Relaxed surfaces of Mg2HfSn2Se8 (P21)

Miller indices refer to the conventional cell with roughly a = 11.0 Å, b = 11.0 Å, c = 11.0 Å, beta = 90.1°. A slab's termination, or an adsorbate's site, needn't be the most stable one. Unless it was free, the lattice is the bulk crystal's, which may come from another functional.

A (001) slab (4 Hf, 8 Mg, 32 Se and 8 Sn atoms), relaxed in r2SCAN+rVV10:
52
Lattice="11.0075 0 0 0 11.0201 0 0 0 23.4964" pbc="T T F"
Se 6.976 9.445 7.237
Se 1.548 3.988 7.28
Se 9.542 6.943 7.336
Se 4.038 1.49 7.372
Se 6.735 4.27 7.513
Se 9.777 1.339 7.654
Se 4.152 6.831 7.709
Se 1.358 9.785 7.715
Mg 9.579 9.538 7.888
Sn 1.445 1.41 8.015
Sn 4.138 4.124 7.988
Sn 6.989 6.926 7.957
Mg 0.003 5.494 8.841
Mg 5.524 10.863 8.808
Hf 9.583 1.259 10.233
Mg 6.839 4.151 10.3
Hf 1.246 9.683 10.331
Se 6.943 1.377 10.382
Se 9.557 3.983 10.391
Sn 4.191 6.808 10.396
Se 1.442 7.011 10.423
Se 4.113 4.138 10.545
Se 6.855 6.872 10.519
Se 4.012 9.568 10.497
Se 9.675 9.676 10.539
Se 1.313 1.345 10.588
Se 6.817 9.69 12.909
Se 4.171 1.359 12.958
Se 9.515 1.466 13
Se 1.351 4.163 12.977
Se 9.616 6.897 12.951
Se 6.946 4.024 13.073
Sn 9.694 4.226 13.1
Se 4.053 7.052 13.105
Se 1.44 9.657 13.114
Hf 6.75 1.352 13.165
Mg 1.335 6.884 13.197
Hf 4.079 9.776 13.264
Mg 0.021 0.171 14.688
Mg 5.507 5.541 14.655
Sn 1.485 4.109 15.54
Sn 9.642 6.911 15.508
Sn 6.949 9.625 15.481
Mg 4.075 1.497 15.608
Se 6.862 1.25 15.781
Se 9.656 4.204 15.787
Se 4.273 9.695 15.842
Se 1.232 6.765 15.983
Se 9.542 9.545 16.124
Se 4.038 4.092 16.161
Se 7.052 7.047 16.216
Se 1.473 1.589 16.259

A (100) slab (4 Hf, 8 Mg, 32 Se and 8 Sn atoms), relaxed in r2SCAN+rVV10 with the first 24 atoms held:
52
Lattice="11.0075 0 0 0 11.0183 0 0 0 23.524" pbc="T T F"
Hf 4.135 6.975 10.245
Mg 9.693 1.457 10.313
Hf 1.243 4.079 10.296
Se 9.673 4.219 10.344
Se 6.834 6.854 10.333
Sn 6.808 9.581 10.26
Se 1.395 1.438 10.353
Se 1.477 6.811 10.387
Se 4.151 9.574 10.413
Se 9.54 9.741 10.446
Se 6.981 1.284 10.47
Se 4 4.242 10.485
Se 9.552 1.28 13.034
Se 1.462 4.184 12.989
Se 4.053 6.765 12.981
Se 6.98 9.723 13.014
Se 4.135 1.369 13.146
Se 6.862 4.109 13.118
Se 9.613 6.9 13.111
Se 1.38 9.663 13.145
Sn 6.85 1.48 13.209
Mg 1.33 6.927 13.158
Sn 9.754 9.55 13.152
Sn 4.21 4.076 13.26
Se 3.891 1.289 7.168
Se 9.441 6.769 7.176
Se 1.505 9.54 7.255
Se 9.898 1.583 7.365
Se 7.057 4.161 7.473
Se 4.276 6.792 7.644
Se 6.845 9.493 7.595
Se 1.278 4.295 7.734
Sn 1.406 1.016 7.844
Hf 9.709 4.221 7.849
Hf 6.868 6.799 7.839
Mg 4.113 9.649 7.782
Mg 10.949 8.201 8.788
Mg 5.342 2.674 8.852
Mg 0.038 2.754 14.684
Mg 5.581 8.162 14.661
Sn 4.126 1.313 15.713
Mg 6.938 4.147 15.747
Sn 9.558 6.775 15.664
Sn 1.352 9.616 15.689
Se 6.778 1.34 15.905
Se 4.129 4 15.928
Se 9.641 9.62 15.856
Se 1.197 7.014 16.087
Se 9.566 4.201 16.201
Se 4.009 9.683 16.195
Se 1.512 1.199 16.341
Se 7.021 6.779 16.31

A (010) slab (4 Hf, 8 Mg, 32 Se and 8 Sn atoms), relaxed in r2SCAN+rVV10 with the first 24 atoms held:
52
Lattice="11.0183 0 0 -0.0147 11.0201 0 0 0 23.4845" pbc="T T F"
Hf 6.91 9.717 10.247
Se 6.869 1.341 10.334
Sn 9.596 1.267 10.309
Mg 4.062 6.854 10.334
Se 4.124 4.125 10.362
Sn 1.495 4.216 10.35
Se 1.326 6.868 10.384
Se 9.551 9.66 10.399
Se 1.299 1.478 10.481
Se 9.738 4.021 10.48
Se 6.805 7.024 10.466
Se 4.178 9.625 10.48
Se 9.755 1.453 13.04
Se 6.747 9.527 13.004
Se 1.295 4.041 13.053
Se 6.914 4.119 13.114
Se 9.62 6.867 13.139
Se 4.224 7.031 13.057
Hf 4.014 9.767 13.139
Mg 1.472 1.321 13.193
Se 4.233 1.351 13.173
Sn 6.913 6.753 13.214
Se 1.415 9.6 13.155
Sn 9.564 4.159 13.254
Se 4.307 1.56 7.187
Se 9.768 7.014 7.196
Se 1.321 9.56 7.274
Se 6.798 4.014 7.401
Se 3.966 6.756 7.435
Se 9.54 1.372 7.599
Se 1.386 4.17 7.638
Se 6.776 9.799 7.663
Hf 6.934 1.387 7.831
Sn 4.124 4.146 7.814
Sn 1.305 6.985 7.83
Mg 9.742 9.612 7.792
Mg 2.772 0.047 8.777
Mg 8.342 5.598 8.825
Mg 8.187 0.003 14.66
Mg 2.737 5.56 14.67
Hf 4.263 1.435 15.665
Mg 6.806 4.05 15.734
Sn 9.627 6.912 15.713
Sn 1.379 9.652 15.699
Se 4.136 9.728 15.813
Se 9.666 4.239 15.929
Se 6.963 6.832 15.906
Se 1.571 1.204 16.082
Se 4.115 3.968 16.123
Se 9.721 9.528 16.224
Se 6.783 1.425 16.264
Se 1.261 7.065 16.326
